Relaxed structures: I4/mmm Pt2Si(100) on I-42m Cu2CdSnTe4(103)

6 cells of Pt2Si(100) on 2 of Cu2CdSnTe4(103), with [010] along [3-1-1]; the film is strained by +2.0% and −3.1% in the plane and +0.9% along its normal. The learned potential PET-MAD placed the film on the substrate, for up to three pairs of terminations. DFT then relaxed up to 6 Å on each side of the interface, with the rest of the substrate held and the rest of the film rigid, and the same atoms of each slab alone.

The interface (14 Cd, 28 Cu, 72 Pt, 36 Si, 14 Sn and 56 Te atoms), relaxed in r2SCAN+rVV10:
220
Lattice="3.1068 11.1805 0 -12.4273 0 0 0 0 48" pbc="T T F"
Te -4.51 10.613 6.795
Te 1.704 10.613 6.795
Te -10.368 6.032 7.442
Te -4.154 6.032 7.442
Cu -9.266 0.994 7.673
Cu -3.053 0.994 7.673
Cd -5.59 8.283 8.032
Cd 0.623 8.283 8.032
Te -11.108 2.347 8.515
Te -4.894 2.347 8.515
Cu -5.817 4.835 8.785
Cu 0.397 4.835 8.785
Sn -9.232 11.078 9.096
Sn -3.018 11.078 9.096
Te -7.813 8.734 9.699
Te -1.6 8.734 9.699
Cu -9.554 6.762 9.754
Cu -3.34 6.762 9.754
Te -7.843 4.821 10.245
Te -1.63 4.821 10.245
Cd -9.322 2.44 10.745
Cd -3.108 2.44 10.745
Te -7.757 0.176 11.375
Te -1.543 0.176 11.375
Cu -6.227 9.332 11.632
Cu -0.013 9.332 11.632
Te -4.673 7.305 11.89
Te 1.541 7.305 11.89
Sn -6.214 5.052 12.501
Sn 0 5.052 12.501
Te -10.886 2.799 13.112
Te -4.673 2.799 13.112
Cu -6.214 0.757 13.359
Cu 0 0.757 13.359
Te -7.755 9.916 13.619
Te -1.541 9.916 13.619
Cd -9.32 7.642 14.216
Cd -3.107 7.642 14.216
Te -7.755 5.368 14.814
Te -1.541 5.368 14.814
Cu -9.32 3.347 15.075
Cu -3.107 3.347 15.075
Te -7.78 1.305 15.321
Te -1.566 1.305 15.321
Sn -6.214 10.232 15.932
Sn 0 10.232 15.932
Te -4.673 7.979 16.544
Te 1.541 7.979 16.544
Cu -6.214 5.937 16.791
Cu 0 5.937 16.791
Te -10.861 3.916 17.051
Te -4.648 3.916 17.051
Cd -6.214 1.641 17.648
Cd 0 1.641 17.648
Te -7.755 10.548 18.245
Te -1.541 10.548 18.245
Cu -9.32 8.527 18.506
Cu -3.107 8.527 18.506
Te -7.78 6.484 18.753
Te -1.566 6.484 18.753
Sn -9.32 4.231 19.364
Sn -3.107 4.231 19.364
Te -7.78 1.978 19.975
Te -1.566 1.978 19.975
Cu -6.214 11.117 20.222
Cu 0 11.117 20.222
Te -4.648 9.095 20.483
Te 1.566 9.095 20.483
Cd -6.214 6.821 21.08
Cd 0 6.821 21.08
Te -10.861 4.547 21.677
Te -4.648 4.547 21.677
Cu -6.214 2.526 21.938
Cu 0 2.526 21.938
Te -10.886 0.484 22.185
Te -4.673 0.484 22.185
Sn -9.32 9.411 22.796
Sn -3.107 9.411 22.796
Te -7.78 7.158 23.407
Te -1.566 7.158 23.407
Cu -9.32 5.116 23.654
Cu -3.107 5.116 23.654
Te -7.755 3.095 23.915
Te -1.541 3.095 23.915
Cd -9.32 0.821 24.512
Cd -3.107 0.821 24.512
Te -4.748 9.664 25.062
Te 1.61 9.759 25.131
Cu 0.023 7.73 25.326
Cu -6.285 7.646 25.393
Te -4.715 5.642 25.513
Te 1.585 5.752 25.71
Sn -6.293 3.459 26.279
Sn -0.118 3.513 26.345
Te -4.799 1.057 26.737
Cu -3.007 10.115 26.8
Te -10.818 1.348 26.904
Cu -9.05 10.377 26.892
Te -1.515 8.149 27.334
Te -7.482 8.462 27.468
Cd -2.922 5.786 27.697
Cd -9.51 6.593 28.247
Te -2.242 3.148 28.449
Te -7.953 4.194 28.502
Te 1.584 10.69 28.844
Te -7.558 0.579 29.073
Cu -3.913 0.947 29.129
Cu -9.835 2.472 29.062
Sn 0.492 8.153 29.441
Te 0.711 4.348 29.512
Te -5.09 6.089 29.574
Sn -5.613 9.189 29.644
Pt -5.792 0.543 31.119
Pt -1.855 3.389 31.145
Pt -7.411 4.972 31.132
Pt -10.591 6.179 31.06
Pt -3.777 7.908 31.194
Pt 2.723 10.259 31.165
Pt 0.005 10.766 31.204
Pt -8.719 1.533 31.278
Si -3.817 1.935 31.318
Pt -11.549 2.427 31.303
Pt -4.641 4.176 31.341
Si -8.467 7.102 31.342
Si -1.933 9.409 31.324
Si -10.686 0.207 31.41
Si -2.772 5.635 31.411
Pt -0.984 7.165 31.368
Si -9.504 3.86 31.478
Pt -7.254 9.064 31.626
Si -5.275 8.498 33.071
Si -7.215 0.985 33.17
Si -0.526 2.929 33.24
Si 0.548 6.713 33.224
Pt -9.879 8.031 33.156
Pt -3.297 9.854 33.242
Si 1.552 10.334 33.228
Pt -2.432 1.468 33.257
Pt -5.233 2.365 33.278
Pt -8.081 3.303 33.33
Pt -11.005 4.401 33.282
Si -6.119 4.671 33.263
Pt -1.402 5.214 33.325
Pt -4.233 6.181 33.33
Pt -7.074 6.921 33.317
Pt -0.411 8.999 33.316
Pt -6.109 10.842 33.348
Pt -12.057 0.634 33.358
Pt -5.847 0.531 35.235
Pt -10.488 6.189 35.249
Si -8.521 7.532 35.249
Pt -6.566 8.925 35.242
Pt -9.452 9.848 35.23
Si -10.607 0.108 35.296
Pt -8.635 1.51 35.285
Si -3.864 1.927 35.276
Pt -11.516 2.471 35.264
Pt -1.91 3.351 35.267
Si -9.558 3.848 35.262
Pt -4.745 4.255 35.269
Pt -7.576 5.186 35.286
Si -2.824 5.706 35.295
Pt -0.875 7.111 35.261
Pt -3.78 8.032 35.259
Si -1.817 9.418 35.273
Pt 0.171 10.826 35.273
Pt -11.994 0.566 37.25
Pt -5.263 2.43 37.25
Pt -10.958 4.293 37.25
Pt -4.227 6.157 37.25
Pt -9.923 8.02 37.25
Pt -3.191 9.883 37.25
Si -7.229 1.029 37.257
Pt -2.466 1.49 37.25
Si -0.498 2.892 37.257
Pt -8.162 3.353 37.25
Si -6.193 4.756 37.257
Pt -1.43 5.216 37.25
Si 0.538 6.619 37.257
Pt -7.126 7.08 37.25
Si -5.158 8.483 37.257
Pt -0.395 8.943 37.25
Si 1.574 10.346 37.257
Pt -6.091 10.807 37.25
Pt -5.806 0.553 39.206
Pt -8.654 1.504 39.205
Pt -11.501 2.416 39.206
Pt -1.922 3.367 39.205
Pt -4.77 4.28 39.206
Pt -7.618 5.23 39.205
Pt -10.466 6.143 39.206
Pt -0.887 7.094 39.205
Pt -3.734 8.007 39.206
Pt -6.582 8.957 39.205
Pt -9.43 9.87 39.206
Pt 0.149 10.821 39.205
Si -10.593 0.096 39.337
Si -3.862 1.959 39.337
Si -9.558 3.823 39.337
Si -2.826 5.686 39.337
Si -8.522 7.55 39.337
Si -1.791 9.413 39.337
Pt -12.077 0.602 41.181
Si -7.226 1.028 41.231
Pt -2.373 1.45 41.179
Pt -5.346 2.466 41.181
Si -0.495 2.891 41.231
Pt -8.069 3.313 41.179
Pt -11.041 4.329 41.181
Si -6.191 4.755 41.231
Pt -1.338 5.176 41.179
Pt -4.31 6.192 41.181
Si 0.541 6.618 41.231
Pt -7.034 7.04 41.179
Pt -10.006 8.056 41.181
Si -5.155 8.482 41.231
Pt -0.302 8.903 41.179
Pt -3.274 9.919 41.181
Si 1.576 10.345 41.231
Pt -5.998 10.767 41.179

The strained slab of I4/mmm Pt2Si(100) alone (72 Pt and 36 Si atoms), relaxed in r2SCAN+rVV10:
108
Lattice="3.1068 11.1805 0 -12.4273 0 0 0 0 23.04" pbc="T T F"
Si -10.58 0.105 6.501
Si -3.849 1.968 6.501
Si -9.545 3.832 6.501
Si -2.813 5.695 6.501
Si -8.509 7.558 6.501
Si -1.778 9.422 6.501
Pt -5.697 0.513 6.607
Pt -8.732 1.56 6.606
Pt -11.393 2.377 6.607
Pt -2.001 3.423 6.606
Pt -4.662 4.24 6.607
Pt -7.696 5.287 6.606
Pt -10.357 6.104 6.607
Pt -0.965 7.15 6.606
Pt -3.626 7.967 6.607
Pt -6.661 9.013 6.606
Pt -9.322 9.83 6.607
Pt 0.071 10.877 6.606
Si -7.215 1.037 8.46
Si -0.483 2.9 8.46
Si -6.179 4.763 8.46
Si 0.552 6.627 8.46
Si -5.144 8.49 8.46
Si 1.588 10.354 8.46
Pt -12.009 0.574 8.562
Pt -2.421 1.499 8.562
Pt -5.277 2.438 8.562
Pt -8.117 3.362 8.562
Pt -10.973 4.301 8.562
Pt -1.385 5.226 8.562
Pt -4.242 6.165 8.562
Pt -7.081 7.089 8.562
Pt -9.937 8.028 8.562
Pt -0.35 8.953 8.562
Pt -3.206 9.891 8.562
Pt -6.046 10.816 8.562
Si -10.581 0.105 10.521
Pt -5.812 0.562 10.52
Pt -8.617 1.511 10.521
Si -3.849 1.968 10.521
Pt -11.508 2.426 10.52
Pt -1.886 3.374 10.521
Si -9.545 3.832 10.521
Pt -4.777 4.289 10.52
Pt -7.582 5.238 10.521
Si -2.813 5.695 10.521
Pt -10.473 6.153 10.52
Pt -0.85 7.101 10.521
Si -8.509 7.559 10.521
Pt -3.741 8.016 10.52
Pt -6.546 8.965 10.521
Si -1.778 9.422 10.521
Pt -9.437 9.88 10.52
Pt 0.185 10.828 10.521
Pt -11.979 0.575 12.507
Si -7.214 1.038 12.514
Pt -2.451 1.499 12.507
Pt -5.248 2.439 12.507
Si -0.483 2.901 12.514
Pt -8.147 3.362 12.507
Pt -10.944 4.302 12.507
Si -6.178 4.765 12.514
Pt -1.416 5.225 12.507
Pt -4.212 6.166 12.507
Si 0.553 6.628 12.514
Pt -7.111 7.089 12.507
Pt -9.908 8.029 12.507
Si -5.143 8.492 12.514
Pt -0.38 8.952 12.507
Pt -3.176 9.892 12.507
Si 1.589 10.355 12.514
Pt -6.076 10.816 12.507
Pt -5.791 0.562 14.463
Pt -8.639 1.512 14.462
Pt -11.486 2.425 14.463
Pt -1.907 3.376 14.462
Pt -4.755 4.289 14.463
Pt -7.603 5.239 14.462
Pt -10.451 6.152 14.463
Pt -0.872 7.103 14.462
Pt -3.72 8.015 14.463
Pt -6.568 8.966 14.462
Pt -9.415 9.879 14.463
Pt 0.164 10.83 14.462
Si -10.578 0.105 14.594
Si -3.847 1.968 14.594
Si -9.543 3.832 14.594
Si -2.811 5.695 14.594
Si -8.507 7.559 14.594
Si -1.776 9.422 14.594
Pt -12.062 0.611 16.438
Pt -2.358 1.458 16.436
Pt -5.331 2.475 16.438
Pt -8.054 3.322 16.436
Pt -11.026 4.338 16.438
Pt -1.323 5.185 16.436
Pt -4.295 6.201 16.438
Pt -7.019 7.049 16.436
Pt -9.991 8.065 16.438
Pt -0.287 8.912 16.436
Pt -3.259 9.928 16.438
Pt -5.983 10.776 16.436
Si -7.212 1.037 16.488
Si -0.48 2.9 16.488
Si -6.176 4.764 16.488
Si 0.556 6.627 16.488
Si -5.14 8.491 16.488
Si 1.591 10.354 16.488

The interface (14 Cd, 28 Cu, 72 Pt, 36 Si, 14 Sn and 56 Te atoms), relaxed in r2SCAN+rVV10:
220
Lattice="3.1068 11.1805 0 -12.4273 0 0 0 0 48" pbc="T T F"
Te -10.955 2.06 6.745
Te -4.742 2.06 6.745
Te -7.641 8.698 7.663
Te -1.427 8.698 7.663
Sn -8.81 11.103 7.988
Sn -2.596 11.103 7.988
Te -7.6 4.77 8.388
Te -1.386 4.77 8.388
Cu -8.907 6.879 8.848
Cu -2.693 6.879 8.848
Cd -9.292 2.615 8.964
Cd -3.079 2.615 8.964
Te -7.848 0.194 9.678
Te -1.634 0.194 9.678
Cu -6.355 9.339 9.816
Cu -0.141 9.339 9.816
Te -4.74 7.332 10.211
Te 1.473 7.332 10.211
Sn -6.214 5.025 10.761
Sn -0.001 5.025 10.761
Te -10.856 2.794 11.355
Te -4.643 2.794 11.355
Cu -6.221 0.772 11.609
Cu -0.007 0.772 11.609
Te -7.773 9.921 11.895
Te -1.559 9.921 11.895
Cd -9.32 7.642 12.482
Cd -3.107 7.642 12.482
Te -7.755 5.368 13.079
Te -1.541 5.368 13.079
Cu -9.32 3.347 13.34
Cu -3.107 3.347 13.34
Te -7.78 1.305 13.587
Te -1.566 1.305 13.587
Sn -6.214 10.232 14.198
Sn 0 10.232 14.198
Te -4.673 7.979 14.809
Te 1.541 7.979 14.809
Cu -6.214 5.937 15.056
Cu 0 5.937 15.056
Te -10.861 3.916 15.317
Te -4.648 3.916 15.317
Cd -6.214 1.641 15.914
Cd 0 1.641 15.914
Te -7.755 10.548 16.511
Te -1.541 10.548 16.511
Cu -9.32 8.527 16.772
Cu -3.107 8.527 16.772
Te -7.78 6.484 17.019
Te -1.566 6.484 17.019
Sn -9.32 4.231 17.63
Sn -3.107 4.231 17.63
Te -7.78 1.978 18.241
Te -1.566 1.978 18.241
Cu -6.214 11.117 18.488
Cu 0 11.117 18.488
Te -4.648 9.095 18.749
Te 1.566 9.095 18.749
Cd -6.214 6.821 19.346
Cd 0 6.821 19.346
Te -10.861 4.547 19.943
Te -4.648 4.547 19.943
Cu -6.214 2.526 20.204
Cu 0 2.526 20.204
Te -10.886 0.484 20.451
Te -4.673 0.484 20.451
Sn -9.32 9.411 21.062
Sn -3.107 9.411 21.062
Te -7.78 7.158 21.673
Te -1.566 7.158 21.673
Cu -9.32 5.116 21.92
Cu -3.107 5.116 21.92
Te -7.755 3.095 22.181
Te -1.541 3.095 22.181
Cd -9.32 0.821 22.778
Cd -3.107 0.821 22.778
Te -4.648 9.727 23.375
Te 1.566 9.727 23.375
Cu -6.214 7.706 23.636
Cu 0 7.706 23.636
Te -4.673 5.664 23.883
Te 1.541 5.664 23.883
Sn -6.214 3.411 24.494
Sn 0 3.411 24.494
Te -10.977 1.103 24.999
Te -4.587 1.249 25.149
Cu -9.255 10.168 25.265
Cu -2.971 10.322 25.256
Te -7.726 8.171 25.552
Te -1.504 8.27 25.671
Cd -9.212 5.884 26.169
Cd -3.14 6.012 26.267
Cu -9.414 1.712 26.826
Te -7.757 3.586 26.919
Te -1.355 3.925 26.894
Cu -2.905 1.91 27.006
Te -4.76 10.906 26.99
Te 1.431 10.86 26.992
Sn -5.892 8.319 27.773
Sn -0.236 8.896 28.245
Te -5.303 5.434 28.51
Te 1.647 6.632 28.512
Te -8.143 9.678 28.835
Te -10.734 2.526 28.92
Cd -6.219 0.037 29.201
Cd -0.578 0.924 29.263
Te -4.049 2.216 29.313
Te -3.226 8.329 29.309
Cu -6.465 3.101 29.485
Cu 0.604 4.675 29.688
Cu -9.592 8.084 30.214
Cu -3.699 6.056 30.372
Pt -4.174 0.228 31.225
Pt -9.817 2.026 31.326
Pt -0.2 2.893 31.333
Si -7.952 3.537 31.349
Pt -3.035 3.801 31.336
Pt -6.034 5.013 31.259
Si -1.101 5.206 31.345
Pt 0.892 6.704 31.32
Pt -5.009 8.632 31.339
Si -0.099 9.087 31.271
Pt -7.103 1.24 31.398
Pt -8.819 5.808 31.378
Pt -1.842 7.492 31.429
Pt -7.797 9.524 31.404
Pt 1.799 10.469 31.388
Si -5.82 10.919 31.433
Si -6.929 7.241 31.49
Si -2.165 1.527 31.631
Si -5.58 0.685 33.238
Si -4.548 4.418 33.21
Si -3.447 8.098 33.219
Si -11.193 2.507 33.317
Pt -6.497 3.065 33.337
Pt 0.286 4.806 33.342
Si -10.224 6.242 33.336
Pt 1.268 8.561 33.343
Pt -1.511 9.569 33.282
Pt -10.298 0.193 33.397
Pt -0.687 1.098 33.432
Pt -3.677 2.087 33.407
Pt -9.291 3.934 33.376
Pt -2.538 5.705 33.351
Pt -5.426 6.721 33.358
Pt -8.31 7.693 33.438
Si -9.193 9.979 33.365
Pt -4.365 10.425 33.367
Pt -4.17 0.19 35.323
Pt -6.945 1.156 35.31
Si -2.194 1.594 35.345
Pt -9.817 2.051 35.347
Pt -0.21 2.997 35.34
Pt -3.132 3.917 35.341
Pt -5.913 4.876 35.33
Si -1.158 5.296 35.339
Pt -8.812 5.786 35.345
Pt 0.782 6.718 35.325
Pt -2.083 7.644 35.279
Pt -4.86 8.576 35.321
Si -0.139 9.051 35.318
Pt 1.825 10.437 35.339
Si -7.871 3.477 35.35
Si -6.835 7.187 35.354
Pt -7.745 9.517 35.367
Si -5.776 10.904 35.352
Pt -10.316 0.202 37.319
Si -5.551 0.665 37.327
Pt -0.788 1.125 37.319
Pt -3.585 2.066 37.319
Si -11.247 2.528 37.327
Pt -6.484 2.989 37.319
Pt -9.281 3.929 37.319
Si -4.516 4.392 37.327
Pt 0.247 4.852 37.319
Pt -2.549 5.792 37.319
Si -10.212 6.255 37.327
Pt -5.449 6.716 37.319
Pt -8.245 7.656 37.319
Si -3.48 8.118 37.327
Pt 1.283 8.579 37.319
Pt -1.514 9.519 37.319
Si -9.176 9.982 37.327
Pt -4.413 10.442 37.319
Pt -4.128 0.189 39.276
Pt -6.976 1.139 39.275
Pt -9.824 2.052 39.276
Pt -0.244 3.003 39.275
Pt -3.092 3.915 39.276
Pt -5.94 4.866 39.275
Pt -8.788 5.779 39.276
Pt 0.791 6.729 39.275
Pt -2.057 7.642 39.276
Pt -4.905 8.593 39.275
Pt -7.753 9.506 39.276
Pt 1.827 10.456 39.275
Si -2.184 1.595 39.406
Si -7.88 3.459 39.406
Si -1.149 5.322 39.406
Si -6.844 7.186 39.406
Si -0.113 9.049 39.406
Si -5.809 10.912 39.406
Pt -0.696 1.085 41.249
Pt -6.391 2.949 41.249
Pt 0.34 4.812 41.249
Pt -5.356 6.676 41.249
Pt 1.376 8.539 41.249
Pt -4.32 10.402 41.249
Pt -10.399 0.238 41.251
Si -5.549 0.664 41.3
Pt -3.668 2.101 41.251
Si -11.245 2.527 41.3
Pt -9.364 3.965 41.251
Si -4.513 4.391 41.3
Pt -2.632 5.828 41.251
Si -10.209 6.254 41.3
Pt -8.328 7.692 41.251
Si -3.477 8.117 41.3
Pt -1.597 9.555 41.251
Si -9.173 9.981 41.3
